Relaxed point defects in OC35Al2Si34 (Amm2)

Each is one defect in a periodic cell, named by the atoms that it adds and removes. Nearby atoms may have rearranged, and its site needn't be the most stable one. Unless it was free, the lattice is the bulk crystal's, which may come from another functional.

One interstitial C atom (Al6C106O3Si102, charge -1, atomic moments summing to 0.6 μB), relaxed in r2SCAN:
217
Lattice="0 0 8.7354 0 -9.2471 4.3677 27.776 0 0" pbc="T T T"
C 3.092 0.001 -0.001
C 9.28 0 0
C 18.497 0 0
C 21.573 0 -0.001
C 24.684 0.001 -0.001
Si 3.114 -1.55 1.097
Si 6.204 -1.542 1.09
Si 9.278 -1.542 1.091
Si 12.351 -1.542 1.089
Si 15.425 -1.542 1.089
Si 18.499 -1.542 1.091
Si 21.572 -1.542 1.09
Si 24.662 -1.55 1.097
Al 0 -1.695 1.256
C 1.62 -4.637 2.2
C 7.747 -4.623 2.183
C 20.029 -4.623 2.183
C 26.156 -4.637 2.2
C 4.68 -1.54 2.178
C 7.748 -1.541 2.182
C 10.818 -1.542 2.183
C 13.888 -1.542 2.181
C 16.958 -1.542 2.183
C 20.028 -1.541 2.182
C 23.096 -1.54 2.178
C 1.671 -1.578 2.27
C 26.106 -1.578 2.271
Si 1.686 -3.113 3.216
Si 26.091 -3.113 3.216
Si 1.569 -6.19 3.257
Si 4.657 -6.167 3.276
Si 7.739 -6.165 3.274
Si 10.813 -6.165 3.274
Si 13.888 -6.166 3.273
Si 16.963 -6.165 3.274
Si 20.037 -6.164 3.274
Si 23.119 -6.167 3.276
Si 26.208 -6.19 3.257
Si 4.673 -3.088 3.264
Si 7.74 -3.081 3.273
Si 10.813 -3.083 3.274
Si 13.888 -3.083 3.272
Si 16.963 -3.083 3.274
Si 20.036 -3.081 3.273
Si 23.103 -3.088 3.264
Si 4.666 0 3.268
Si 7.742 0 3.274
Si 10.814 -0.001 3.274
Si 13.888 -0.001 3.272
Si 16.962 -0.001 3.274
Si 20.035 0 3.274
Si 23.11 0 3.268
C 0 -6.194 4.234
O 0 -3.109 4.238
C 3.125 -6.171 4.37
C 6.208 -6.164 4.366
C 9.281 -6.164 4.368
C 12.353 -6.165 4.366
C 15.423 -6.165 4.366
C 18.495 -6.165 4.368
C 21.568 -6.164 4.366
C 24.652 -6.171 4.37
C 3.135 -3.117 4.381
C 6.207 -3.08 4.369
C 9.28 -3.082 4.368
C 12.353 -3.083 4.366
C 15.423 -3.083 4.366
C 18.496 -3.083 4.368
C 21.569 -3.08 4.369
C 24.642 -3.117 4.381
C 3.154 0 4.368
C 6.214 0 4.365
C 9.283 0 4.367
C 12.354 -0.001 4.365
C 15.422 -0.001 4.365
C 18.493 0 4.367
C 21.563 0 4.365
C 24.622 0 4.368
O 0 -9.228 5.204
Al 0 -4.667 5.432
Si 3.156 -1.552 5.433
Si 24.621 -1.552 5.433
Al 0 -1.505 5.419
Si 3.113 -7.695 5.466
Si 6.205 -7.705 5.458
Si 9.278 -7.706 5.458
Si 12.351 -7.706 5.457
Si 15.425 -7.706 5.457
Si 18.498 -7.706 5.459
Si 21.572 -7.705 5.458
Si 24.663 -7.695 5.466
Si 3.132 -4.646 5.47
Si 6.206 -4.624 5.458
Si 9.278 -4.624 5.459
Si 12.351 -4.624 5.457
Si 15.425 -4.624 5.457
Si 18.499 -4.624 5.459
Si 21.571 -4.624 5.457
Si 24.644 -4.646 5.47
Si 6.21 -1.538 5.46
Si 9.279 -1.541 5.459
Si 12.351 -1.542 5.457
Si 15.425 -1.542 5.457
Si 18.497 -1.541 5.459
Si 21.566 -1.538 5.46
Al 0 -7.526 5.638
C 4.681 -7.706 6.545
C 13.888 -7.706 6.549
C 23.095 -7.706 6.545
C 13.888 -4.624 6.549
C 1.666 -1.586 6.479
C 26.11 -1.586 6.479
C 4.687 -1.543 6.548
C 13.888 -1.542 6.549
C 23.089 -1.543 6.548
C 1.675 -7.659 6.645
C 7.749 -7.706 6.55
C 10.818 -7.706 6.551
C 16.958 -7.706 6.551
C 20.028 -7.706 6.55
C 26.101 -7.659 6.645
C 1.618 -4.605 6.568
C 4.683 -4.623 6.55
C 7.747 -4.623 6.551
C 10.818 -4.624 6.551
C 16.958 -4.624 6.551
C 20.029 -4.623 6.551
C 23.093 -4.624 6.55
C 26.158 -4.605 6.569
C 7.751 -1.541 6.552
C 10.819 -1.541 6.551
C 16.958 -1.542 6.551
C 20.025 -1.541 6.552
Si 1.674 -0.004 7.451
Si 26.103 -0.004 7.451
Si 4.672 -6.16 7.633
Si 7.74 -6.166 7.641
Si 10.813 -6.166 7.642
Si 13.888 -6.165 7.64
Si 16.963 -6.165 7.642
Si 20.037 -6.166 7.641
Si 23.105 -6.16 7.633
Si 1.688 -6.127 7.589
Si 26.089 -6.127 7.59
Si 1.568 -3.053 7.623
Si 4.657 -3.08 7.643
Si 7.739 -3.083 7.642
Si 10.813 -3.083 7.642
Si 13.888 -3.083 7.64
Si 16.963 -3.083 7.642
Si 20.037 -3.083 7.642
Si 23.12 -3.08 7.643
Si 26.208 -3.053 7.623
Si 4.656 0 7.642
Si 7.738 0 7.642
Si 10.813 -0.001 7.642
Si 13.888 -0.001 7.64
Si 16.964 -0.001 7.642
Si 20.038 0 7.642
Si 23.12 0 7.642
Si 1.585 -9.244 7.653
Si 26.191 -9.244 7.654
C 0 -0.031 8.183
C 0 -9.246 8.583
O 0 -6.134 8.61
C 0 -3.049 8.601
C 6.207 -6.167 8.736
C 9.28 -6.165 8.736
C 12.353 -6.166 8.733
C 15.423 -6.166 8.733
C 18.496 -6.165 8.736
C 21.569 -6.167 8.736
C 3.125 -3.075 8.738
C 6.208 -3.083 8.733
C 9.281 -3.083 8.736
C 12.353 -3.083 8.734
C 15.423 -3.083 8.734
C 18.495 -3.083 8.736
C 21.568 -3.083 8.734
C 24.652 -3.075 8.738
C 6.203 0 8.735
C 12.353 0 8.733
C 15.424 0 8.733
C 3.135 -6.13 8.754
C 24.642 -6.129 8.754
Al 0 -7.744 9.792
Si 3.153 -7.697 9.805
Si 6.21 -7.709 9.828
Si 9.279 -7.707 9.827
Si 12.351 -7.707 9.825
Si 15.425 -7.707 9.825
Si 18.497 -7.707 9.827
Si 21.567 -7.709 9.828
Si 24.623 -7.697 9.805
Al 0 -4.574 9.8
Si 3.134 -4.599 9.839
Si 6.206 -4.623 9.825
Si 9.278 -4.624 9.827
Si 12.351 -4.625 9.825
Si 15.425 -4.624 9.825
Si 18.499 -4.624 9.827
Si 21.57 -4.623 9.825
Si 24.642 -4.599 9.84
C 1.662 -7.662 10.854
C 4.686 -7.703 10.916
C 7.75 -7.706 10.92
C 10.819 -7.706 10.919
C 13.888 -7.707 10.917
C 16.958 -7.706 10.919
C 20.026 -7.706 10.92
C 23.09 -7.703 10.916
C 26.114 -7.662 10.854
C 4.685 -4.623 10.918
C 10.818 -4.624 10.919
C 13.888 -4.624 10.917
C 16.958 -4.624 10.919
C 23.091 -4.623 10.918

One interstitial Al atom (Al7C105O3Si102, charge +3), loosely relaxed in r2SCAN:
217
Lattice="0 0 8.7354 0 -9.2471 4.3677 27.776 0 0" pbc="T T T"
C 6.204 0 0.008
C 9.281 0 0.006
C 21.575 0 0.004
C 24.675 0 0.006
Al 27.6 -1.401 1.04
Si 6.259 -1.539 1.094
Si 9.307 -1.54 1.095
Si 12.365 -1.54 1.095
Si 15.424 -1.539 1.095
Si 18.482 -1.54 1.094
Si 21.537 -1.543 1.092
Si 24.585 -1.548 1.087
Si 3.266 -1.442 1.108
C 1.609 -4.598 2.187
C 4.711 -4.634 2.205
C 7.757 -4.623 2.192
C 10.822 -4.622 2.19
C 13.891 -4.622 2.19
C 16.96 -4.622 2.19
C 20.027 -4.623 2.189
C 26.102 -4.644 2.204
C 1.606 -1.567 2.186
C 4.71 -1.535 2.205
C 7.757 -1.541 2.192
C 10.822 -1.54 2.191
C 13.891 -1.54 2.19
C 16.96 -1.54 2.191
C 20.027 -1.54 2.189
C 23.087 -1.539 2.184
C 26.104 -1.52 2.203
Si 26.02 -3.082 3.139
Si 1.564 -6.186 3.275
Si 4.698 -6.186 3.29
Si 7.771 -6.166 3.28
Si 10.833 -6.164 3.278
Si 13.894 -6.163 3.278
Si 16.954 -6.163 3.279
Si 20.015 -6.164 3.277
Si 23.083 -6.166 3.279
Si 26.168 -6.179 3.28
Si 4.701 -3.085 3.285
Si 7.771 -3.083 3.279
Si 10.833 -3.081 3.279
Si 13.894 -3.081 3.279
Si 16.955 -3.081 3.279
Si 20.014 -3.082 3.275
Si 23.068 -3.083 3.264
Si 23.083 -0.001 3.279
Si 1.626 -3.083 3.398
C 27.767 -6.152 4.197
C 27.767 -0.018 4.198
O 0.091 -3.085 4.287
C 3.102 -9.223 4.373
C 12.355 -9.246 4.374
C 15.426 -9.246 4.374
C 18.5 -9.246 4.374
C 3.123 -6.157 4.352
C 6.212 -6.169 4.376
C 9.284 -6.164 4.374
C 12.355 -6.163 4.374
C 15.425 -6.163 4.374
C 18.497 -6.163 4.374
C 21.568 -6.165 4.371
C 24.644 -6.168 4.375
C 3.125 -3.084 4.417
C 6.203 -3.083 4.379
C 9.281 -3.082 4.376
C 12.355 -3.081 4.375
C 15.426 -3.08 4.375
C 18.499 -3.081 4.375
C 21.574 -3.082 4.375
C 24.678 -3.083 4.385
C 3.123 -0.012 4.352
C 9.284 0.001 4.375
C 21.568 0.001 4.372
C 24.645 0 4.376
Al 27.77 -7.62 5.436
Al 27.75 -4.691 5.433
Al 27.75 -1.478 5.433
Si 3.144 -7.675 5.467
Si 6.239 -7.706 5.465
Si 9.303 -7.705 5.462
Si 12.364 -7.704 5.462
Si 15.424 -7.704 5.462
Si 18.484 -7.704 5.461
Si 21.544 -7.705 5.46
Si 24.612 -7.699 5.457
Si 3.163 -4.658 5.467
Si 6.239 -4.63 5.464
Si 9.302 -4.624 5.462
Si 12.364 -4.623 5.463
Si 15.424 -4.623 5.463
Si 18.484 -4.623 5.462
Si 21.545 -4.626 5.46
Si 24.618 -4.637 5.462
Si 3.164 -1.512 5.467
Si 6.239 -1.538 5.464
Si 9.303 -1.54 5.463
Si 12.364 -1.539 5.463
Si 15.424 -1.539 5.463
Si 18.484 -1.539 5.462
Si 21.545 -1.538 5.46
Si 24.619 -1.531 5.462
C 4.677 -7.707 6.545
C 23.099 -7.711 6.55
C 26.15 -7.723 6.545
C 1.617 -4.65 6.532
C 23.102 -4.622 6.549
C 1.618 -1.516 6.533
C 23.102 -1.544 6.549
C 1.618 -7.714 6.556
C 7.749 -7.707 6.558
C 10.82 -7.705 6.557
C 13.891 -7.705 6.557
C 16.961 -7.705 6.557
C 20.03 -7.706 6.555
C 4.674 -4.629 6.56
C 7.748 -4.624 6.558
C 10.819 -4.622 6.558
C 13.89 -4.622 6.558
C 16.961 -4.621 6.558
C 20.032 -4.622 6.556
C 26.163 -4.609 6.572
C 26.162 -1.554 6.574
C 4.675 -1.539 6.561
C 7.748 -1.541 6.558
C 10.819 -1.54 6.558
C 13.891 -1.539 6.558
C 16.961 -1.54 6.558
C 20.031 -1.541 6.556
Si 1.568 -3.083 7.437
Si 26.04 -6.181 7.506
Si 1.563 -9.228 7.642
Si 7.771 -9.246 7.648
Si 10.833 -9.246 7.647
Si 13.894 -9.245 7.646
Si 16.954 -9.245 7.647
Si 20.015 -9.246 7.645
Si 26.168 -9.234 7.648
Si 1.647 -6.182 7.569
Si 4.704 -6.178 7.634
Si 7.769 -6.167 7.644
Si 10.833 -6.164 7.645
Si 13.894 -6.164 7.645
Si 16.955 -6.164 7.645
Si 20.016 -6.165 7.641
Si 23.072 -6.168 7.627
Si 4.716 -3.085 7.627
Si 7.772 -3.083 7.643
Si 10.833 -3.081 7.646
Si 13.894 -3.081 7.646
Si 16.954 -3.081 7.647
Si 20.015 -3.082 7.644
Si 23.082 -3.083 7.639
Si 26.159 -3.083 7.638
Si 23.073 0.001 7.627
Si 4.697 -9.23 7.658
O 0.048 -6.195 8.608
C 0.031 -3.085 8.621
C 6.211 -9.245 8.744
C 12.355 -9.246 8.742
C 15.425 -9.245 8.742
C 18.497 -9.246 8.741
C 3.102 -6.192 8.74
C 6.204 -6.166 8.743
C 9.281 -6.163 8.742
C 12.355 -6.163 8.741
C 15.426 -6.162 8.741
C 18.5 -6.163 8.741
C 21.575 -6.164 8.74
C 24.674 -6.166 8.742
C 3.126 -3.085 8.743
C 6.205 -3.083 8.745
C 9.282 -3.082 8.742
C 12.355 -3.081 8.742
C 15.425 -3.08 8.742
C 18.497 -3.081 8.741
C 21.569 -3.082 8.738
C 24.646 -3.084 8.743
Al 27.771 -7.795 9.802
Si 3.144 -7.741 9.834
Si 6.239 -7.708 9.832
Si 9.302 -7.705 9.83
Si 12.364 -7.704 9.83
Si 15.424 -7.704 9.83
Si 18.484 -7.705 9.829
Si 21.545 -7.707 9.828
Si 24.614 -7.716 9.825
Al 27.598 -4.768 9.775
Si 3.266 -4.728 9.844
Si 6.26 -4.627 9.829
Si 9.307 -4.623 9.83
Si 12.365 -4.622 9.83
Si 15.424 -4.622 9.83
Si 18.482 -4.622 9.83
Si 21.536 -4.622 9.827
Si 24.584 -4.619 9.823
Al 1.523 -3.084 9.773
C 1.617 -7.699 10.922
C 4.676 -7.709 10.913
C 7.749 -7.705 10.926
C 10.82 -7.704 10.925
C 13.891 -7.704 10.925
C 16.961 -7.704 10.925
C 20.031 -7.704 10.923
C 23.1 -7.701 10.918
C 26.153 -7.688 10.911
C 23.086 -4.626 10.919
Si 1.647 -9.231 11.936
Si 26.044 -9.231 11.875
Si 4.704 -9.238 12.002
Si 7.769 -9.246 12.011
Si 10.833 -9.245 12.013
Si 13.894 -9.245 12.013
Si 16.955 -9.245 12.013
Si 20.016 -9.246 12.009
O 0.045 -9.22 12.975

One interstitial Al atom (Al7C105O3Si102, charge +2, atomic moments summing to 0.2 μB), loosely relaxed in r2SCAN:
217
Lattice="0 0 8.7354 0 -9.2471 4.3677 27.776 0 0" pbc="T T T"
C 21.573 0 0.006
C 24.671 0 0.004
Si 6.253 -1.538 1.098
Si 9.301 -1.54 1.098
Si 12.362 -1.54 1.093
Si 15.425 -1.54 1.091
Si 18.487 -1.541 1.092
Si 21.544 -1.543 1.094
Si 24.59 -1.547 1.088
Si 3.258 -1.437 1.116
Al 27.609 -1.39 1.052
C 1.617 -4.601 2.183
C 4.715 -4.632 2.208
C 7.759 -4.623 2.196
C 10.824 -4.623 2.191
C 13.891 -4.623 2.187
C 16.958 -4.623 2.186
C 20.024 -4.624 2.188
C 23.083 -4.627 2.186
C 26.094 -4.649 2.2
C 1.615 -1.563 2.182
C 4.713 -1.533 2.208
C 7.758 -1.54 2.195
C 10.823 -1.54 2.191
C 13.891 -1.54 2.186
C 16.958 -1.54 2.186
C 20.024 -1.54 2.188
C 23.085 -1.539 2.186
C 26.097 -1.518 2.2
Si 26.028 -3.085 3.127
Si 1.559 -6.184 3.266
Si 4.692 -6.184 3.291
Si 7.765 -6.166 3.285
Si 10.829 -6.163 3.281
Si 13.893 -6.164 3.276
Si 16.957 -6.163 3.276
Si 20.021 -6.164 3.278
Si 23.09 -6.167 3.281
Si 26.173 -6.18 3.275
Si 4.693 -3.083 3.286
Si 7.764 -3.082 3.282
Si 10.828 -3.081 3.279
Si 13.893 -3.081 3.275
Si 16.958 -3.081 3.274
Si 20.022 -3.082 3.274
Si 23.079 -3.084 3.266
Si 10.829 0.001 3.28
Si 13.893 0.001 3.276
Si 16.957 0.001 3.275
Si 20.021 0 3.278
Si 23.09 -0.001 3.281
Si 1.628 -3.083 3.386
C 27.768 -6.15 4.2
C 27.768 -0.019 4.201
O 0.101 -3.084 4.289
C 3.105 -9.222 4.368
C 6.205 -9.245 4.379
C 9.283 -9.246 4.377
C 12.356 -9.245 4.373
C 15.426 -9.245 4.37
C 18.497 -9.246 4.371
C 3.124 -6.158 4.352
C 6.213 -6.167 4.381
C 9.286 -6.164 4.378
C 12.357 -6.164 4.373
C 15.425 -6.164 4.37
C 18.494 -6.164 4.372
C 21.566 -6.166 4.374
C 24.643 -6.168 4.376
C 3.128 -3.083 4.416
C 6.204 -3.082 4.382
C 9.283 -3.081 4.377
C 12.356 -3.081 4.372
C 15.426 -3.081 4.369
C 18.497 -3.081 4.371
C 21.573 -3.083 4.376
C 24.679 -3.084 4.381
C 3.124 -0.01 4.351
C 21.566 0 4.374
C 24.644 -0.001 4.376
Al 27.771 -7.622 5.443
Al 27.754 -4.686 5.44
Al 27.754 -1.481 5.441
Si 3.141 -7.677 5.47
Si 6.234 -7.705 5.471
Si 9.298 -7.705 5.467
Si 12.361 -7.705 5.462
Si 15.425 -7.705 5.459
Si 18.488 -7.705 5.461
Si 21.55 -7.706 5.463
Si 24.617 -7.7 5.46
Si 3.159 -4.658 5.469
Si 6.232 -4.626 5.47
Si 9.298 -4.623 5.466
Si 12.361 -4.622 5.461
Si 15.425 -4.622 5.459
Si 18.489 -4.623 5.46
Si 21.551 -4.626 5.462
Si 24.625 -4.636 5.465
Si 3.16 -1.51 5.47
Si 6.233 -1.538 5.47
Si 9.298 -1.54 5.465
Si 12.361 -1.54 5.461
Si 15.425 -1.54 5.458
Si 18.489 -1.54 5.459
Si 21.55 -1.539 5.462
Si 24.625 -1.533 5.465
C 4.68 -7.705 6.549
C 26.145 -7.726 6.544
C 1.623 -4.653 6.529
C 1.625 -1.514 6.531
C 1.623 -7.718 6.553
C 7.752 -7.706 6.563
C 10.822 -7.705 6.559
C 13.891 -7.704 6.555
C 16.959 -7.705 6.554
C 20.027 -7.707 6.556
C 23.096 -7.711 6.553
C 4.675 -4.627 6.563
C 7.751 -4.623 6.561
C 10.822 -4.622 6.559
C 13.891 -4.622 6.554
C 16.96 -4.622 6.553
C 20.028 -4.623 6.556
C 23.1 -4.622 6.55
C 26.158 -4.61 6.57
C 26.156 -1.557 6.57
C 4.677 -1.538 6.563
C 7.752 -1.54 6.561
C 10.822 -1.539 6.558
C 13.891 -1.54 6.554
C 16.959 -1.54 6.553
C 20.028 -1.541 6.555
C 23.098 -1.544 6.55
Si 1.547 -3.084 7.424
Si 26.048 -6.181 7.501
Si 1.559 -9.23 7.634
Si 26.173 -9.236 7.643
Si 1.649 -6.184 7.556
Si 4.695 -6.175 7.637
Si 7.763 -6.165 7.649
Si 10.828 -6.164 7.648
Si 13.893 -6.163 7.644
Si 16.958 -6.163 7.643
Si 20.023 -6.165 7.642
Si 23.082 -6.167 7.631
Si 4.705 -3.083 7.632
Si 7.765 -3.082 7.647
Si 10.828 -3.081 7.646
Si 13.892 -3.081 7.643
Si 16.957 -3.081 7.642
Si 20.021 -3.082 7.643
Si 23.089 -3.084 7.64
Si 26.166 -3.084 7.631
Si 13.893 0.001 7.644
Si 16.958 0.001 7.643
Si 20.023 0 7.642
Si 23.083 -0.001 7.63
Si 4.692 -9.23 7.659
Si 7.765 -9.245 7.653
O 0.045 -6.197 8.602
C 0.025 -3.082 8.621
C 6.213 -9.244 8.749
C 9.286 -9.245 8.745
C 12.356 -9.245 8.74
C 15.425 -9.245 8.738
C 18.494 -9.246 8.739
C 3.104 -6.191 8.737
C 6.205 -6.166 8.747
C 9.283 -6.164 8.745
C 12.356 -6.164 8.741
C 15.426 -6.164 8.738
C 18.497 -6.164 8.739
C 21.573 -6.165 8.742
C 24.671 -6.168 8.74
C 3.124 -3.084 8.745
C 6.206 -3.082 8.748
C 9.284 -3.081 8.744
C 12.356 -3.081 8.74
C 15.425 -3.081 8.736
C 18.495 -3.081 8.738
C 21.567 -3.083 8.739
C 24.645 -3.085 8.743
Al 27.771 -7.792 9.807
Si 3.14 -7.737 9.836
Si 6.233 -7.707 9.838
Si 9.298 -7.705 9.835
Si 12.361 -7.705 9.83
Si 15.425 -7.705 9.827
Si 18.488 -7.705 9.828
Si 21.55 -7.707 9.831
Si 24.619 -7.716 9.828
Al 27.607 -4.775 9.786
Si 6.253 -4.626 9.834
Si 9.302 -4.622 9.833
Si 12.362 -4.622 9.829
Si 15.424 -4.622 9.826
Si 18.486 -4.622 9.828
Si 21.543 -4.622 9.83
Si 24.588 -4.622 9.824
Al 1.515 -3.083 9.771
Si 3.26 -4.73 9.852
C 1.62 -7.694 10.919
C 4.678 -7.707 10.916
C 7.752 -7.704 10.931
C 10.822 -7.704 10.927
C 13.891 -7.705 10.923
C 16.959 -7.704 10.922
C 20.028 -7.704 10.924
C 23.097 -7.702 10.92
C 26.149 -7.688 10.911
Si 1.649 -9.23 11.923
Si 26.05 -9.234 11.87
Si 4.695 -9.238 12.004
Si 7.763 -9.245 12.016
Si 10.828 -9.246 12.015
O 0.043 -9.219 12.968

One interstitial Si atom (Al6C105O3Si103, charge +4), loosely relaxed in r2SCAN:
217
Lattice="0 0 8.7354 0 -9.2471 4.3677 27.776 0 0" pbc="T T T"
C 6.204 0 0.008
C 9.281 0 0.008
C 12.354 0 0.01
C 15.426 0 0.009
C 18.499 0 0.005
C 21.573 -0.001 0.004
Al 27.596 -1.384 1.034
Si 6.269 -1.536 1.093
Si 9.314 -1.54 1.096
Si 12.367 -1.541 1.098
Si 15.421 -1.541 1.097
Si 18.476 -1.541 1.093
Si 21.529 -1.543 1.09
Si 24.574 -1.543 1.084
Si 3.283 -1.433 1.106
C 4.71 -4.631 2.204
C 7.755 -4.623 2.193
C 10.821 -4.623 2.194
C 13.89 -4.623 2.195
C 16.959 -4.623 2.192
C 20.026 -4.624 2.188
C 26.105 -4.643 2.195
C 1.607 -4.542 2.154
C 1.604 -1.619 2.154
C 4.709 -1.534 2.205
C 7.755 -1.541 2.193
C 10.821 -1.541 2.194
C 13.89 -1.541 2.195
C 16.959 -1.541 2.192
C 20.026 -1.54 2.188
C 23.087 -1.539 2.183
C 26.107 -1.518 2.195
Si 25.988 -3.081 3.121
Si 1.56 -6.195 3.274
Si 4.704 -6.187 3.287
Si 7.778 -6.167 3.28
Si 10.839 -6.166 3.28
Si 13.895 -6.165 3.281
Si 16.95 -6.165 3.279
Si 20.008 -6.165 3.276
Si 23.075 -6.165 3.279
Si 26.162 -6.177 3.276
Si 4.712 -3.083 3.285
Si 7.779 -3.083 3.278
Si 10.839 -3.083 3.281
Si 13.895 -3.082 3.282
Si 16.95 -3.082 3.279
Si 20.006 -3.082 3.272
Si 23.054 -3.083 3.259
Si 10.838 0.001 3.28
Si 13.895 0 3.281
Si 16.949 0 3.279
Si 20.008 0.001 3.276
Si 23.075 -0.001 3.279
Si 1.634 -3.081 3.415
C 27.77 -6.139 4.188
C 27.77 -0.028 4.188
C 3.118 -6.149 4.34
O 0.126 -3.083 4.301
C 3.118 -0.018 4.341
C 3.105 -9.222 4.373
C 24.672 -9.244 4.373
C 6.208 -6.168 4.375
C 9.283 -6.165 4.376
C 12.354 -6.164 4.378
C 15.425 -6.164 4.377
C 18.496 -6.164 4.373
C 21.568 -6.165 4.371
C 24.649 -6.165 4.375
C 3.132 -3.083 4.417
C 6.203 -3.083 4.379
C 9.281 -3.082 4.377
C 12.354 -3.082 4.379
C 15.426 -3.082 4.378
C 18.499 -3.082 4.374
C 21.572 -3.082 4.375
C 24.678 -3.082 4.385
C 9.283 0 4.376
C 12.354 0 4.378
C 15.425 0.001 4.377
C 18.496 0 4.373
C 21.568 0.001 4.371
C 24.648 -0.001 4.375
Al 27.772 -7.614 5.43
Al 27.754 -4.683 5.431
Al 27.753 -1.483 5.432
Si 3.148 -7.671 5.465
Si 6.247 -7.705 5.464
Si 9.309 -7.706 5.463
Si 12.367 -7.706 5.465
Si 15.422 -7.706 5.464
Si 18.478 -7.706 5.46
Si 21.536 -7.705 5.459
Si 24.604 -7.697 5.454
Si 3.166 -4.657 5.466
Si 6.249 -4.628 5.462
Si 9.31 -4.625 5.462
Si 12.367 -4.624 5.465
Si 15.422 -4.624 5.465
Si 18.478 -4.624 5.461
Si 21.537 -4.627 5.458
Si 24.611 -4.634 5.46
Si 3.166 -1.51 5.466
Si 6.248 -1.537 5.462
Si 9.31 -1.54 5.462
Si 12.367 -1.54 5.465
Si 15.422 -1.54 5.465
Si 18.478 -1.54 5.461
Si 21.536 -1.538 5.458
Si 24.611 -1.532 5.46
C 4.675 -7.702 6.543
C 23.099 -7.712 6.549
C 26.153 -7.722 6.539
C 1.619 -4.65 6.538
C 23.103 -4.622 6.548
C 1.621 -1.513 6.538
C 23.103 -1.543 6.548
C 1.619 -7.714 6.552
C 7.748 -7.707 6.559
C 10.819 -7.706 6.56
C 13.89 -7.706 6.561
C 16.961 -7.706 6.559
C 20.029 -7.707 6.555
C 4.669 -4.627 6.562
C 7.747 -4.624 6.559
C 10.818 -4.623 6.561
C 13.89 -4.623 6.563
C 16.961 -4.623 6.56
C 20.031 -4.623 6.555
C 26.175 -4.603 6.579
C 26.172 -1.559 6.581
C 4.669 -1.539 6.562
C 7.747 -1.541 6.558
C 10.818 -1.541 6.561
C 13.89 -1.541 6.562
C 16.961 -1.541 6.559
C 20.031 -1.541 6.555
Si 1.581 -3.082 7.429
Si 26.012 -6.181 7.491
Si 1.56 -9.217 7.642
Si 7.778 -9.245 7.648
Si 26.162 -9.233 7.645
Si 1.647 -6.184 7.578
Si 4.713 -6.177 7.634
Si 7.778 -6.167 7.644
Si 10.838 -6.165 7.647
Si 13.895 -6.165 7.649
Si 16.95 -6.165 7.646
Si 20.008 -6.166 7.639
Si 23.059 -6.168 7.623
Si 4.738 -3.084 7.613
Si 7.781 -3.083 7.639
Si 10.838 -3.082 7.647
Si 13.894 -3.082 7.649
Si 16.949 -3.082 7.647
Si 20.008 -3.082 7.641
Si 23.072 -3.083 7.635
Si 26.139 -3.082 7.641
Si 10.837 0.001 7.647
Si 13.895 0.001 7.649
Si 16.95 0.001 7.646
Si 20.008 0.001 7.639
Si 4.704 -9.226 7.655
O 0.089 -6.194 8.623
C 6.208 -9.244 8.743
C 3.105 -6.189 8.741
C 6.204 -6.166 8.743
C 9.281 -6.164 8.744
C 12.354 -6.164 8.745
C 15.426 -6.164 8.745
C 18.499 -6.164 8.741
C 21.573 -6.164 8.74
C 24.672 -6.167 8.741
C 0.09 -3.083 8.658
C 6.197 -3.082 8.747
C 9.279 -3.082 8.745
C 12.353 -3.082 8.746
C 15.425 -3.082 8.746
C 18.497 -3.082 8.741
C 21.57 -3.082 8.738
C 24.648 -3.083 8.747
C 3.077 -3.083 8.776
Al 27.773 -7.8 9.796
Si 3.147 -7.742 9.831
Si 6.247 -7.708 9.832
Si 9.309 -7.706 9.831
Si 12.367 -7.706 9.832
Si 15.422 -7.706 9.832
Si 18.478 -7.706 9.828
Si 21.537 -7.707 9.827
Si 24.604 -7.716 9.822
Al 27.596 -4.781 9.77
Si 3.282 -4.732 9.842
Si 6.269 -4.629 9.828
Si 9.314 -4.624 9.831
Si 12.368 -4.624 9.833
Si 15.421 -4.623 9.833
Si 18.476 -4.623 9.828
Si 21.528 -4.622 9.826
Si 24.574 -4.623 9.819
Si 1.526 -3.081 9.773
C 1.618 -7.696 10.918
C 4.674 -7.711 10.91
C 7.748 -7.705 10.927
C 10.819 -7.706 10.928
C 13.89 -7.705 10.929
C 16.961 -7.705 10.926
C 20.03 -7.705 10.922
C 23.1 -7.701 10.917
C 26.156 -7.686 10.905
C 23.086 -4.627 10.918
Si 1.647 -9.226 11.945
Si 26.013 -9.227 11.859
Si 4.714 -9.237 12.002
Si 7.778 -9.245 12.011
Si 23.059 -9.245 11.991
O 0.089 -9.218 12.99
